Relaxed crystal structures

LuPtI (R-3m), relaxed in r2SCAN+D4:
{"group": "R-3m", "cell": {"a": 3.998, "c": 36.798}, "sites": [["Lu", "6c", 0, 0, 0.1047], ["Pt", "6c", 0, 0, 0.1874], ["I", "6c", 0, 0, 0.3823]]}

IrTeI (P-3), relaxed in r2SCAN+D4:
{"group": "P-3", "cell": {"a": 6.746, "c": 12.554}, "sites": [["Ir", "2d", "1/3", "2/3", 0.0295], ["Ir", "2d", "2/3", "1/3", 0.2466], ["Ir", "2c", 0, 0, 0.2137], ["Te", "6g", 0.3628, 0.327, 0.1162], ["I", "6g", 0.3111, 0.9977, 0.3539]]}

IrAsI (P-3m1), relaxed in r2SCAN+D4:
{"group": "P-3m1", "cell": {"a": 3.81, "c": 11.513}, "sites": [["As", "2c", 0, 0, 0.1054], ["Ir", "2d", "1/3", "2/3", 0.1959], ["I", "2d", "2/3", "1/3", 0.3444]]}
